Relaxed point defects in SrBaZrTiN4 (P4mm)

Each is one defect in a periodic cell, named by the atoms that it adds and removes. Nearby atoms may have rearranged, and its site needn't be the most stable one. Unless it was free, the lattice is the bulk crystal's, which may come from another functional.

N in place of one Ti atom (Ba8N33Sr8Ti7Zr8, charge -5), loosely relaxed in r2SCAN:
64
Lattice="-8.022 -8.022 0 8.022 -8.022 0 0 -8.022 8.1685" pbc="T T T"
Ba -1.995 -14.039 1.018
Ba -5.977 -10.07 1.047
Ba 6.037 -10.074 1.036
Ba -1.986 -9.974 1.036
Ba 2.05 -9.972 1.042
Ba -1.932 -6.023 1.107
N 0.005 -16.225 1.211
N 4.046 -12.042 1.228
N 0.011 -11.851 1.212
N -3.976 -8.014 1.229
Ba 1.96 -14.044 1.264
Ba 2.064 -6.022 1.317
N -3.897 -12.014 1.412
N 0.037 -8.046 1.394
N 4.129 -8.039 1.412
N 0.038 -3.988 1.393
N -0.511 -14.039 3.17
Zr 0.004 -16.087 3.272
Zr 4.014 -12.055 3.263
Zr 0.003 -11.99 3.274
Zr -4.008 -8 3.262
Zr -3.942 -12.019 3.408
Zr 0.021 -8.035 3.382
Zr 4.08 -8.036 3.407
Zr 0.022 -3.996 3.383
N 1.997 -16.277 3.782
N 1.997 -11.798 3.78
N 4.196 -14.038 3.918
N 6.046 -12.032 4.132
N -1.977 -8.022 4.134
N -4.006 -14.038 4.205
N -5.976 -12.03 4.22
N -3.968 -10.01 4.186
N 4.054 -10.044 4.186
N 2.047 -8.026 4.219
N 0.054 -6.016 4.186
N -0.01 -18.084 4.259
N -2.015 -11.972 4.349
N -0.009 -9.992 4.258
N -2.014 -16.104 4.351
N -0.001 -14.037 4.556
Ti 2.034 -18.041 4.715
Ti 6.036 -14.038 4.684
Ti 2.035 -10.036 4.717
Ti -2.007 -18.081 4.821
Ti -5.986 -14.038 4.813
Ti -1.978 -14.039 4.803
Ti -2.007 -9.996 4.82
Sr 0.289 -15.774 6.535
N 5.982 -14.038 6.521
Sr 0.29 -12.303 6.53
N -2.059 -18.185 6.636
N 2.045 -17.909 6.556
Sr 3.906 -15.861 6.621
N -6.003 -14.037 6.647
Sr 3.907 -12.216 6.618
N 2.046 -10.166 6.559
N -2.058 -9.89 6.634
Sr -0.013 -19.987 6.682
Sr -3.935 -16.044 6.702
N -2.023 -14.036 6.679
Sr -3.936 -12.033 6.699
Sr -0.012 -8.09 6.684
N 2.112 -14.036 7.064

N in place of one Ti atom (Ba8N33Sr8Ti7Zr8, charge -2, atomic moments summing to 0.6 μB), loosely relaxed in r2SCAN:
64
Lattice="-8.022 -8.022 0 8.022 -8.022 0 0 -8.022 8.1685" pbc="T T T"
Ba -2.009 -14.035 1.037
Ba -6.012 -10.05 1.056
Ba -2.019 -10.032 1.071
Ba 2.013 -10.002 1.054
Ba 6.003 -10.027 1.066
Ba -1.99 -6.014 1.06
N -0.047 -16.086 1.207
N -0.043 -11.99 1.207
N 4.06 -11.996 1.201
N -3.959 -8.059 1.199
Ba 2.007 -14.04 1.269
Ba 2 -6.017 1.343
N -3.988 -12.035 1.362
N -0.013 -8.033 1.354
N 4.038 -8.019 1.363
N -0.01 -3.999 1.355
Zr 0.001 -16.051 3.237
Zr 0.001 -12.026 3.237
Zr 4.018 -12.023 3.23
Zr -4.003 -8.032 3.23
Zr -3.979 -12.018 3.373
Zr -0.021 -8.037 3.365
Zr 4.041 -8.036 3.373
Zr -0.02 -3.995 3.366
N 2.008 -16.319 3.708
N 2.008 -11.76 3.716
N -0.206 -14.039 3.809
N 4.219 -14.039 3.791
N -0.03 -18.062 4.219
N -2.006 -16.069 4.23
N -4.011 -14.038 4.185
N -6.013 -12.044 4.158
N -2.005 -12.008 4.228
N 6.021 -12.01 4.211
N -3.975 -10.039 4.218
N -0.028 -10.014 4.216
N 4.047 -10.015 4.218
N -2 -8.044 4.212
N 2.008 -8.01 4.156
N 0.011 -6.016 4.179
Ti 2.004 -18.037 4.682
Ti -1.962 -14.038 4.713
Ti 5.979 -14.038 4.693
Ti 2.004 -10.039 4.683
Ti -2.006 -18.05 4.771
Ti -6.017 -14.038 4.793
Ti -2.005 -10.026 4.77
N 2.017 -14.044 5.703
N 2.009 -17.905 6.536
N 5.828 -14.038 6.54
N 2.01 -10.169 6.537
N -1.996 -18.055 6.615
Sr -0.064 -16.133 6.614
Sr 4.06 -16.13 6.607
N -6.015 -14.038 6.616
N -1.824 -14.037 6.563
Sr -0.06 -11.946 6.615
Sr 4.066 -11.944 6.608
N -1.994 -10.021 6.613
Sr -0.016 -20.058 6.672
Sr -4.012 -16.056 6.671
Sr -4.01 -12.019 6.671
Sr -0.014 -8.022 6.672
N 2.006 -14.034 6.893

N in place of one Ti atom (Ba8N33Sr8Ti7Zr8, charge -4, atomic moments summing to 0.7 μB), loosely relaxed in r2SCAN:
64
Lattice="-8.022 -8.022 0 8.022 -8.022 0 0 -8.022 8.1685" pbc="T T T"
Ba -5.974 -10.084 1.047
Ba 6.022 -10.07 1.03
Ba -1.999 -9.984 1.036
Ba 2.05 -9.968 1.039
Ba -1.963 -14.037 1.061
Ba -1.955 -6.017 1.093
N 0.006 -16.223 1.218
N 4.049 -12.04 1.242
N 0.008 -11.853 1.217
N -3.973 -8.015 1.24
Ba 1.991 -14.038 1.266
Ba 2.027 -6.018 1.272
N -3.915 -12.047 1.386
N 0.017 -8.04 1.389
N 4.109 -8.007 1.389
N 0.017 -3.993 1.389
N -0.28 -14.038 3.248
Zr 0.028 -16.135 3.262
Zr 4.023 -12.048 3.274
Zr 0.027 -11.941 3.262
Zr -3.999 -8.007 3.272
Zr -3.947 -12.031 3.384
Zr 0.01 -8.029 3.382
Zr 4.075 -8.023 3.387
Zr 0.011 -4.003 3.382
N 2.015 -16.295 3.794
N 2.014 -11.78 3.793
N 4.201 -14.039 3.923
N -3.986 -14.037 4.244
N -5.977 -12.05 4.184
N 6.042 -12.024 4.179
N -3.957 -10.038 4.174
N 4.065 -10.017 4.174
N -1.98 -8.03 4.179
N 2.045 -8.005 4.185
N 0.036 -6.016 4.195
N -0.003 -18.099 4.284
N -1.987 -16.071 4.279
N -1.988 -12.006 4.278
N -0.002 -9.977 4.284
N 0.051 -14.037 4.622
Ti 2.039 -18.058 4.708
Ti 6.026 -14.038 4.718
Ti 2.039 -10.019 4.712
Ti -2.006 -18.066 4.812
Ti -5.999 -14.038 4.816
Ti -2.005 -14.038 4.812
Ti -2.005 -10.01 4.811
N -2.043 -18.119 6.627
N 2.058 -17.936 6.55
Sr 3.91 -15.886 6.609
Sr 0.219 -15.846 6.551
N -6.028 -14.038 6.641
N 5.96 -14.038 6.56
Sr 0.219 -12.232 6.55
Sr 3.911 -12.191 6.607
N 2.059 -10.141 6.554
N -2.043 -9.956 6.626
Sr -0.021 -19.991 6.684
Sr -3.974 -16.058 6.702
N -2.057 -14.038 6.65
Sr -3.974 -12.018 6.704
Sr -0.022 -8.086 6.684
N 2.064 -14.038 7.01

Ba in place of one N atom (Ba9N31Sr8Ti8Zr8, charge +3), relaxed in r2SCAN:
64
Lattice="-8.022 -8.022 0 8.022 -8.022 0 0 -8.022 8.1685" pbc="T T T"
Ba -1.988 -9.946 1.043
Ba -1.986 -6.099 1.042
Ba 2.051 -14.019 1.059
Ba -5.97 -10.048 1.058
Ba 2.033 -10.017 1.081
Ba 2.033 -6.027 1.081
Ba -2.05 -13.527 1.329
Ba 5.973 -10.54 1.328
N 4.131 -8.023 1.254
N 3.952 -12.18 1.36
N -4.07 -11.887 1.36
N 0.087 -11.936 1.359
N -3.986 -8.022 1.42
N 0 -8.023 1.368
N 0.088 -4.108 1.359
Zr 4.095 -8.022 3.271
Zr -0.046 -16.044 3.408
Zr 3.994 -12.143 3.376
Zr -4.028 -11.924 3.376
Zr 0.058 -11.943 3.362
Zr -3.993 -8.023 3.41
Zr 0.024 -8.022 3.361
Zr 0.058 -4.101 3.362
N -0.018 -18.076 4.049
N -3.939 -14 4.027
N -0.018 -14.013 4.049
N 4.083 -10.067 4.027
N 6.038 -12.099 4.065
N -1.985 -11.967 4.064
N 2.101 -8.022 4.108
N 1.946 -16.044 4.175
N -5.992 -12.029 4.242
N 2.03 -12.037 4.241
N -1.968 -16.044 4.254
N 3.991 -14.079 4.332
N -4.032 -9.988 4.331
N 0.073 -9.988 4.286
N -1.976 -8.022 4.329
N 0.073 -6.056 4.286
Ti -1.991 -18.107 4.722
Ti -5.894 -14.016 4.72
Ti -1.991 -13.981 4.722
Ti 2.128 -10.05 4.719
Ti 1.932 -18.07 4.755
Ti 1.932 -14.019 4.754
Ti 6.043 -14.031 4.84
Ti -1.979 -10.035 4.839
Sr 0.645 -8.022 6.372
N -1.989 -18.102 6.533
Sr 3.434 -16.044 6.493
N -5.801 -14.096 6.541
N -1.99 -13.986 6.533
N 2.22 -9.969 6.541
N 1.852 -18.012 6.572
Sr -3.852 -16.045 6.616
N 1.852 -14.075 6.571
Sr 0.027 -20.042 6.695
Sr -0.11 -16.044 6.691
N 6.06 -13.779 6.652
Sr -4.006 -12.043 6.682
Sr 0.027 -12.046 6.695
Sr 4.016 -12.023 6.682
N -1.962 -10.288 6.651
Ba 6.086 -16.045 7.807

Ba in place of one N atom (Ba9N31Sr8Ti8Zr8, charge +5), loosely relaxed in r2SCAN:
64
Lattice="-8.022 -8.022 0 8.022 -8.022 0 0 -8.022 8.1685" pbc="T T T"
Ba -1.879 -14.04 1.044
Ba 1.924 -14.038 1.009
Ba -5.996 -10.07 1.026
Ba 2.027 -9.989 1.024
Ba 6.033 -10.069 1.05
Ba -1.988 -9.983 1.056
N 0.058 -7.878 1.176
Ba -2.374 -6.02 1.239
N 0.056 -4.158 1.176
N 0.038 -16.132 1.349
N -3.856 -12.007 1.343
N 3.901 -11.968 1.331
N 0.037 -11.946 1.348
N -4.123 -8.09 1.33
N 4.164 -8.05 1.344
Ba 2.506 -6.017 1.586
Zr 0.013 -7.93 3.234
Zr 0.014 -4.104 3.233
Zr 0.026 -16.139 3.331
Zr 3.903 -11.974 3.322
Zr 0.026 -11.939 3.33
Zr -4.118 -8.083 3.321
Zr -3.867 -11.988 3.355
Zr 4.154 -8.068 3.356
N 0.107 -14.039 3.879
N 3.829 -14.04 3.888
N 5.953 -12.096 3.937
N -2.069 -7.959 3.938
N -5.958 -12.115 3.98
N 2.063 -7.942 3.98
N -3.881 -14.039 4.147
N 0.022 -18.186 4.152
N -4.007 -10.034 4.224
N 4.015 -10.022 4.224
N 0.023 -9.893 4.152
N -1.9 -16.103 4.268
N -1.9 -11.976 4.267
N -0.022 -6.017 4.26
N 1.957 -16.043 4.523
Ti 1.954 -14.039 4.503
N 1.956 -12.035 4.523
Ti -2.017 -18.183 4.681
Ti -5.953 -14.039 4.735
Ti -1.947 -14.039 4.749
Ti 5.949 -14.039 4.663
Ti -2.017 -9.895 4.679
Ti 2.021 -18.194 4.751
Ti 2.021 -9.884 4.753
N -1.992 -18.298 6.505
N 1.972 -18.299 6.55
Sr -0.11 -16.75 6.489
N -5.926 -14.039 6.532
N 5.836 -14.038 6.471
Sr -0.11 -11.327 6.49
N -1.991 -9.781 6.503
Sr 0.018 -20.2 6.634
N -1.997 -14.038 6.578
N 1.972 -9.778 6.551
Sr 0.017 -7.878 6.635
Sr 4.129 -16.195 6.699
Sr -4.007 -16.011 6.681
Sr -4.009 -12.067 6.682
Sr 4.128 -11.884 6.698
Ba 0.306 -14.04 7.657

Ba in place of one N atom (Ba9N31Sr8Ti8Zr8, charge +4, atomic moments summing to 0.4 μB), relaxed in r2SCAN:
64
Lattice="-8.022 -8.022 0 8.022 -8.022 0 0 -8.022 8.1685" pbc="T T T"
Ba -1.986 -9.931 1.04
Ba -1.986 -6.114 1.04
Ba 2.066 -13.994 1.051
Ba -5.956 -10.072 1.05
Ba 2.022 -10.022 1.087
Ba 2.022 -6.023 1.087
Ba -2.105 -13.5 1.331
Ba 5.917 -10.567 1.33
N 0.004 -8.022 1.349
N 4.194 -8.022 1.253
N 3.941 -12.206 1.359
N 0.078 -11.96 1.357
N -4.081 -11.861 1.359
N -4.016 -8.022 1.428
N 0.078 -4.085 1.357
Zr 0.026 -8.022 3.339
Zr 4.103 -8.022 3.272
Zr -0.036 -16.044 3.419
Zr 3.99 -12.157 3.387
Zr 0.054 -11.951 3.361
Zr -4.032 -11.91 3.387
Zr -4.004 -8.022 3.416
Zr 0.054 -4.094 3.361
N -0.019 -18.065 4.044
N -3.937 -13.994 4.016
N -0.019 -14.024 4.044
N 4.085 -10.073 4.016
N 6.035 -12.104 4.071
N -1.987 -11.963 4.071
N 2.103 -8.022 4.086
N 1.928 -16.044 4.199
N -5.994 -12.023 4.244
N 2.028 -12.043 4.244
N -1.957 -16.044 4.25
N 3.987 -14.084 4.346
N -4.035 -9.983 4.345
N 0.073 -9.987 4.27
N -1.977 -8.022 4.312
N 0.073 -6.058 4.271
Ti -1.994 -18.112 4.724
Ti -5.892 -14.009 4.708
Ti -1.994 -13.977 4.724
Ti 2.13 -10.057 4.708
Ti 1.934 -18.068 4.77
Ti 1.934 -14.021 4.769
Ti 6.046 -14.043 4.84
Ti -1.975 -10.023 4.84
Sr 0.659 -8.022 6.301
N -1.993 -18.105 6.532
Sr 3.472 -16.044 6.513
N -5.807 -14.101 6.53
N -1.993 -13.983 6.532
N 2.215 -9.965 6.53
N 1.855 -18.006 6.583
Sr -3.851 -16.044 6.624
N 1.855 -14.081 6.583
Sr 0.022 -20.047 6.703
Sr -0.102 -16.044 6.718
N 6.061 -13.818 6.659
Sr -4.005 -12.041 6.674
Sr 0.022 -12.041 6.704
Sr 4.017 -12.025 6.674
N -1.961 -10.248 6.659
Ba 6.165 -16.044 7.842

Ba in place of one Zr atom (Ba9N32Sr8Ti8Zr7, charge -2), relaxed in r2SCAN:
64
Lattice="-8.022 -8.022 0 8.022 -8.022 0 0 -8.022 8.1685" pbc="T T T"
N 0.055 -16.04 0.566
Ba -1.99 -14.057 0.942
Ba 1.974 -14.065 0.943
Ba -6.047 -9.999 0.944
Ba 6.029 -10.009 0.942
Ba -2.012 -10.03 1.111
Ba 2.003 -10.029 1.103
Ba -2.011 -6.013 1.112
Ba 2.001 -6.014 1.103
N -3.996 -12.038 1.274
N 4.028 -12.026 1.274
N -4.061 -8.022 1.344
N 0.017 -8.022 1.305
N 0.007 -12.103 1.352
N 4.107 -8.02 1.363
N 0.007 -3.938 1.352
Ba -0.016 -16.044 3.048
Zr -4.009 -12.031 3.286
Zr 4.012 -12.034 3.286
Zr 0.002 -8.021 3.305
Zr 0 -12.057 3.371
Zr -4.033 -8.022 3.362
Zr 4.035 -8.021 3.381
Zr -0.001 -3.986 3.371
N -4.017 -14.014 4.136
N 4.017 -14.021 4.131
N -5.998 -12.033 4.126
N -2.027 -12.026 4.131
N 2.024 -12.032 4.128
N 5.994 -12.038 4.133
N -4.005 -10.044 4.134
N 0.002 -10.038 4.119
N 4.006 -10.05 4.136
N -2.015 -8.022 4.109
N 2.015 -8.021 4.129
N 0.001 -6.005 4.119
N -0.004 -18.183 4.509
N -2.146 -16.043 4.526
N 2.135 -16.044 4.489
N -0.004 -13.905 4.509
Ti -5.993 -14.006 4.708
Ti 5.986 -14.013 4.705
Ti -2.035 -10.051 4.706
Ti 2.029 -10.058 4.708
Ti 2.016 -18.064 4.849
Ti 2.015 -14.023 4.848
Ti -2.03 -18.07 4.858
Ti -2.031 -14.018 4.858
Sr 0.001 -8.021 6.426
Sr -0.018 -16.043 6.475
N -5.952 -13.973 6.513
N 5.971 -13.987 6.513
N -2.048 -10.078 6.513
N 2.068 -10.089 6.514
Sr 3.985 -16.044 6.645
Sr -0.013 -20.052 6.653
N -2.089 -18.149 6.676
N 2.106 -18.133 6.669
Sr -4.025 -16.044 6.659
N 2.106 -13.954 6.668
N -2.09 -13.938 6.677
Sr -4.017 -12.03 6.673
Sr -0.014 -12.037 6.654
Sr 4.004 -12.034 6.672

Ba in place of one Zr atom (Ba9N32Sr8Ti8Zr7, charge -1, atomic moments summing to 0.7 μB), loosely relaxed in r2SCAN:
64
Lattice="-8.022 -8.022 0 8.022 -8.022 0 0 -8.022 8.1685" pbc="T T T"
N 0.024 -16.04 0.545
Ba -2.063 -13.993 0.959
Ba 2.053 -13.983 0.969
Ba -5.974 -10.082 0.968
Ba 5.962 -10.073 0.958
Ba -1.995 -10.014 1.105
Ba 1.991 -10.021 1.101
Ba -2.001 -6.027 1.107
Ba 1.996 -6.021 1.1
N -4.002 -12.031 1.285
N 4.02 -12.03 1.284
N -4.081 -8.023 1.347
N 0.016 -8.019 1.296
N 0.007 -12.12 1.356
N 4.12 -8.023 1.369
N 0.006 -3.923 1.358
Ba -0.016 -16.045 2.994
Zr -4.011 -12.032 3.305
Zr 4.011 -12.033 3.305
Zr 0.002 -8.021 3.292
Zr 0.002 -12.056 3.374
Zr -4.032 -8.021 3.365
Zr 4.037 -8.021 3.385
Zr 0.001 -3.987 3.375
N 4.018 -14.022 4.146
N -5.999 -12.035 4.147
N -2.025 -12.026 4.141
N 2.023 -12.03 4.146
N 5.996 -12.039 4.144
N -4.004 -10.044 4.147
N 0.002 -10.03 4.125
N -2.007 -8.022 4.121
N 2.008 -8.021 4.131
N 0.002 -6.013 4.127
N -4.017 -14.017 4.153
N 4.005 -10.048 4.153
N 2.115 -16.044 4.442
N -0.002 -18.161 4.467
N -2.121 -16.043 4.485
N -0.002 -13.927 4.462
Ti -6.001 -14.017 4.719
Ti 5.994 -14.02 4.714
Ti -2.028 -10.045 4.713
Ti 2.021 -10.048 4.719
Ti -2.021 -18.063 4.849
Ti 2.01 -18.054 4.84
Ti -2.02 -14.024 4.848
Ti 2.008 -14.033 4.838
Sr -0.005 -8.022 6.424
Sr -0.017 -16.043 6.492
N -5.98 -14.006 6.532
N 5.994 -14.006 6.527
N -2.027 -10.059 6.525
N 2.041 -10.058 6.531
Sr 3.994 -16.043 6.642
Sr -4.021 -12.032 6.637
Sr 4 -12.035 6.636
Sr -0.009 -20.049 6.653
N -2.078 -18.142 6.668
N 2.096 -18.114 6.661
Sr -4.014 -16.043 6.659
N 2.092 -13.972 6.659
N -2.074 -13.944 6.668
Sr -0.009 -12.036 6.651

Sr in place of one N atom (Ba8N31Sr9Ti8Zr8, charge +3), loosely relaxed in r2SCAN:
64
Lattice="-8.022 -8.022 0 8.022 -8.022 0 0 -8.022 8.1685" pbc="T T T"
Ba 2.04 -14.005 1.048
Ba -5.986 -10.063 1.048
Ba 2.041 -10.027 1.075
Ba -1.988 -9.932 1.051
Ba -1.992 -6.114 1.052
Ba 2.046 -6.018 1.076
N 4.188 -8.024 1.246
Ba -2.054 -13.557 1.3
Ba 5.971 -10.511 1.3
N 0.039 -8.021 1.339
N 3.974 -12.179 1.363
N -4.048 -11.886 1.364
N 0.064 -11.933 1.366
N -4.036 -8.024 1.39
N 0.065 -4.115 1.366
Zr 0.045 -8.023 3.332
Zr 4.112 -8.023 3.271
Zr -0.062 -16.045 3.411
Zr 4.001 -12.146 3.378
Zr -4.021 -11.923 3.379
Zr 0.046 -11.94 3.369
Zr -4.022 -8.023 3.38
Zr 0.046 -4.106 3.369
N -3.935 -13.997 4.028
N 4.087 -10.071 4.027
N -0.028 -18.08 4.052
N -0.028 -14.011 4.051
N 6.035 -12.119 4.122
N -1.987 -11.95 4.124
N 2.112 -8.023 4.109
N 1.926 -16.045 4.185
N -5.994 -12.031 4.23
N 2.028 -12.036 4.23
N -1.983 -8.023 4.181
N -1.97 -16.046 4.279
N 3.985 -14.092 4.333
N -4.036 -9.977 4.333
N 0.071 -9.976 4.287
N 0.07 -6.07 4.286
Ti -1.993 -18.115 4.74
Ti -5.898 -14.025 4.722
Ti -1.993 -13.975 4.739
Ti 2.124 -10.042 4.722
Ti 1.93 -18.067 4.756
Ti 6.039 -14.079 4.833
Ti 1.93 -14.022 4.756
Ti -1.983 -9.989 4.833
Sr 0.545 -8.023 6.376
Sr 3.514 -16.044 6.492
N -5.824 -14.095 6.542
N 2.199 -9.972 6.542
N -1.994 -18.124 6.552
N 1.868 -18.02 6.573
Sr -3.881 -16.044 6.629
N 1.868 -14.07 6.574
N -1.993 -13.965 6.551
Sr 0.014 -20.065 6.69
Sr -0.088 -16.046 6.701
N 6.068 -13.953 6.667
Sr -4.005 -12.032 6.672
Sr 0.015 -12.024 6.69
Sr 4.017 -12.037 6.672
N -1.954 -10.115 6.667
Sr 6.073 -16.043 7.894

Sr in place of one N atom (Ba8N31Sr9Ti8Zr8, charge +5), loosely relaxed in r2SCAN:
64
Lattice="-8.022 -8.022 0 8.022 -8.022 0 0 -8.022 8.1685" pbc="T T T"
Ba 1.997 -14.125 1.013
Ba -2.091 -14.03 0.96
Ba -1.924 -10.04 0.974
Ba 5.929 -10.036 0.962
Ba -6.024 -9.943 1.014
Ba -1.925 -6.004 0.976
N -0.055 -16.045 1.241
N -3.945 -8.022 1.218
N 0.108 -8.022 1.172
N 3.922 -8.022 1.182
N 4.055 -12.177 1.347
N -3.966 -11.889 1.348
Ba 2 -10.482 1.276
Ba 2 -5.56 1.277
N -0.036 -3.862 1.35
N -0.036 -12.182 1.35
Zr -0.201 -16.045 3.207
Zr -3.814 -8.022 3.186
Zr 0.095 -8.022 3.185
Zr 3.92 -8.022 3.197
Zr -0.027 -12.144 3.326
Zr 4.039 -12.143 3.324
Zr -3.984 -11.923 3.325
Zr -0.027 -3.9 3.326
N -2.094 -16.044 4.038
N -4.047 -13.996 3.99
N 0.041 -10.066 3.987
N 3.975 -10.07 3.989
N -1.915 -8.022 4.003
N 0.041 -5.978 3.987
N 0.134 -17.885 4.208
N 0.134 -14.204 4.208
N 3.868 -14.213 4.194
N 2.006 -12.052 4.205
N -6.017 -12.015 4.206
N -2.005 -12.029 4.17
N 6.017 -12.037 4.17
N -4.154 -9.853 4.193
N 2.007 -8.022 4.166
Ti -2.148 -18.058 4.676
Ti -6.019 -14.029 4.713
Ti -2.147 -14.03 4.676
Ti 6.158 -14.034 4.663
Ti -1.864 -10.032 4.663
Ti 2.003 -10.037 4.712
Ti 2.004 -18.237 4.869
Ti 2.004 -13.851 4.869
Sr -0.53 -16.045 6.435
Sr 4.533 -16.044 6.409
N -2.178 -18.003 6.471
N -2.177 -14.084 6.471
N 6.204 -14.104 6.457
N -6.01 -14.025 6.516
N -1.817 -9.962 6.457
N 2.012 -10.04 6.516
Sr -4.125 -16.044 6.64
Sr 0.111 -8.021 6.631
Sr 0.001 -20.134 6.691
N 2.015 -18.227 6.69
N 2.015 -13.861 6.69
Sr -4.036 -12.124 6.696
Sr 0.001 -11.955 6.69
Sr 3.986 -11.942 6.696
Sr 2.017 -16.045 7.854

Sr in place of one N atom (Ba8N31Sr9Ti8Zr8, charge +4, atomic moments summing to 0.3 μB), relaxed in r2SCAN:
64
Lattice="-8.022 -8.022 0 8.022 -8.022 0 0 -8.022 8.1685" pbc="T T T"
Ba 2.053 -13.988 1.052
Ba -5.968 -10.079 1.051
Ba 2.036 -10.017 1.079
Ba -1.988 -9.933 1.052
Ba -1.987 -6.112 1.052
Ba 2.035 -6.029 1.079
Ba -2.101 -13.527 1.299
Ba 5.92 -10.541 1.298
N 0.041 -8.023 1.318
N 4.258 -8.023 1.26
N 3.962 -12.196 1.363
N 0.067 -11.951 1.361
N -4.059 -11.873 1.363
N -4.064 -8.023 1.394
N 0.067 -4.094 1.362
Zr 0.047 -8.023 3.309
Zr 4.118 -8.023 3.283
Zr -0.05 -16.045 3.418
Zr 3.999 -12.155 3.392
Zr -4.022 -11.913 3.392
Zr 0.043 -11.944 3.364
Zr -4.032 -8.023 3.382
Zr 0.043 -4.102 3.365
N -0.027 -18.07 4.038
N -3.932 -13.993 4.029
N -0.027 -14.021 4.038
N 4.09 -10.075 4.029
N 6.033 -12.122 4.127
N -1.989 -11.946 4.128
N 2.111 -8.023 4.099
N 1.908 -16.045 4.209
N -5.996 -12.029 4.229
N 2.026 -12.04 4.23
N -1.985 -8.023 4.159
N -1.954 -16.045 4.278
N 3.982 -14.095 4.344
N -4.04 -9.973 4.344
N 0.07 -9.973 4.271
N 0.07 -6.073 4.272
Ti -1.994 -18.12 4.743
Ti -5.898 -14.02 4.717
Ti -1.994 -13.97 4.743
Ti 2.124 -10.048 4.717
Ti 1.931 -18.071 4.768
Ti 6.044 -14.088 4.83
Ti 1.931 -14.019 4.768
Ti -1.978 -9.98 4.83
Sr 0.55 -8.023 6.313
Sr 3.526 -16.045 6.505
N -5.838 -14.097 6.539
N 2.184 -9.97 6.539
N -1.996 -18.126 6.551
N 1.87 -18.023 6.582
Sr -3.889 -16.045 6.641
N 1.87 -14.067 6.582
N -1.996 -13.963 6.551
Sr 0.012 -20.069 6.697
Sr -0.082 -16.045 6.719
N 6.081 -13.979 6.668
Sr -4.005 -12.032 6.667
Sr 0.012 -12.02 6.697
Sr 4.017 -12.035 6.666
N -1.941 -10.088 6.668
Sr 6.124 -16.045 7.901

Sr in place of one Zr atom (Ba8N32Sr9Ti8Zr7, charge -1, atomic moments summing to 0.6 μB), relaxed in r2SCAN:
64
Lattice="-8.022 -8.022 0 8.022 -8.022 0 0 -8.022 8.1685" pbc="T T T"
N 0.03 -16.039 0.727
Ba -2.04 -14.026 0.981
Ba 2.017 -14.026 0.984
Ba -6.002 -10.049 0.983
Ba 5.996 -10.033 0.982
Ba -1.997 -10.015 1.095
Ba 1.988 -10.024 1.09
Ba -2.006 -6.028 1.094
Ba 1.998 -6.018 1.089
N 0.004 -12.124 1.34
N -4.001 -12.029 1.276
N 4.02 -12.031 1.271
N -4.056 -8.023 1.338
N 0.014 -8.019 1.305
N 4.077 -8.025 1.349
N 0.002 -3.924 1.341
Sr -0.006 -16.044 3.19
Zr -4.01 -12.031 3.303
Zr 4.012 -12.034 3.302
Zr 0.001 -8.022 3.304
Zr 0.001 -12.057 3.36
Zr -4.023 -8.021 3.357
Zr 4.026 -8.021 3.367
Zr 0.001 -3.985 3.361
N -4.02 -14.018 4.143
N 4.021 -14.02 4.139
N -6 -12.035 4.136
N -2.023 -12.027 4.135
N 2.023 -12.03 4.135
N 5.998 -12.037 4.134
N -4.001 -10.044 4.141
N 0.002 -10.033 4.135
N 4.003 -10.047 4.141
N -2.006 -8.021 4.136
N 2.007 -8.021 4.143
N 0.002 -6.01 4.134
N -0.001 -18.149 4.418
N -2.113 -16.043 4.425
N 2.112 -16.043 4.409
N -0.001 -13.938 4.417
Ti -6.003 -14.015 4.721
Ti 5.997 -14.017 4.718
Ti -2.025 -10.047 4.719
Ti 2.019 -10.05 4.72
Ti -2.019 -18.055 4.822
Ti 2.009 -18.051 4.82
Ti -2.019 -14.032 4.822
Ti 2.009 -14.035 4.819
Sr -0.007 -8.022 6.45
Sr -0.017 -16.045 6.518
N -5.983 -14.002 6.537
N 6.001 -14 6.533
N -2.022 -10.062 6.535
N 2.043 -10.063 6.535
Sr -0.008 -20.037 6.644
N -2.062 -18.115 6.645
N 2.08 -18.106 6.643
Sr -4.011 -16.042 6.649
Sr 3.988 -16.041 6.64
N -2.06 -13.971 6.644
N 2.077 -13.979 6.642
Sr -0.008 -12.047 6.643
Sr -4.019 -12.034 6.652
Sr 4.003 -12.035 6.653

Sr in place of one Ti atom (Ba8N32Sr9Ti7Zr8, charge -1, atomic moments summing to 0.8 μB), loosely relaxed in r2SCAN:
64
Lattice="-8.022 -8.022 0 8.022 -8.022 0 0 -8.022 8.1685" pbc="T T T"
Ba -1.996 -14.036 1.075
Ba -6.015 -10.015 1.074
Ba -2.01 -10.023 1.078
Ba 2.006 -10.034 1.072
Ba 6.014 -10.027 1.086
Ba -2.017 -6.017 1.076
N -0.041 -16.09 1.205
Ba 2.013 -14.037 1.168
N -0.044 -11.983 1.204
N 4.065 -11.986 1.205
N -3.961 -8.066 1.208
Ba 2.005 -6.017 1.321
N -0.009 -3.993 1.35
N -3.985 -12.014 1.355
N -0.01 -8.04 1.354
N 4.04 -8.04 1.357
Zr -0.044 -16.09 3.227
Zr -0.048 -11.984 3.226
Zr 4.06 -11.985 3.226
Zr -3.966 -8.066 3.229
Zr -3.99 -12.015 3.364
Zr -0.014 -8.039 3.363
Zr 4.032 -8.038 3.364
Zr -0.015 -3.991 3.359
N 2.003 -16.225 3.804
N -0.188 -14.037 3.797
N 4.194 -14.036 3.809
N 2.003 -11.845 3.788
N -0.02 -18.059 4.208
N -2.014 -16.068 4.207
N -4.011 -14.038 4.181
N -6.015 -12.036 4.171
N -2.016 -12.006 4.208
N 6.029 -12.01 4.197
N -3.986 -10.035 4.203
N -0.022 -10.016 4.21
N 4.037 -10.019 4.204
N -1.995 -8.043 4.197
N 2.008 -8.02 4.174
N 0.007 -6.015 4.176
Ti 2.004 -18.035 4.716
Ti -1.991 -14.037 4.721
Ti 6.001 -14.037 4.714
Ti 2.003 -10.043 4.718
Ti -2.007 -18.049 4.787
Ti -6.018 -14.038 4.789
Sr 2 -14.03 4.823
Ti -2.008 -10.024 4.791
N -1.998 -18.052 6.621
N 2.012 -17.943 6.555
N -6.014 -14.037 6.61
N -1.879 -14.038 6.558
N 5.908 -14.038 6.552
N 2.013 -10.148 6.556
N -1.996 -10.023 6.624
Sr -0.014 -20.051 6.66
Sr -4.014 -16.053 6.657
Sr -4.016 -12.022 6.657
Sr -0.015 -8.022 6.658
Sr -0.071 -16.121 6.786
Sr 4.069 -16.103 6.796
Sr -0.081 -11.952 6.78
Sr 4.08 -11.97 6.795
N 2.038 -14.058 7.083
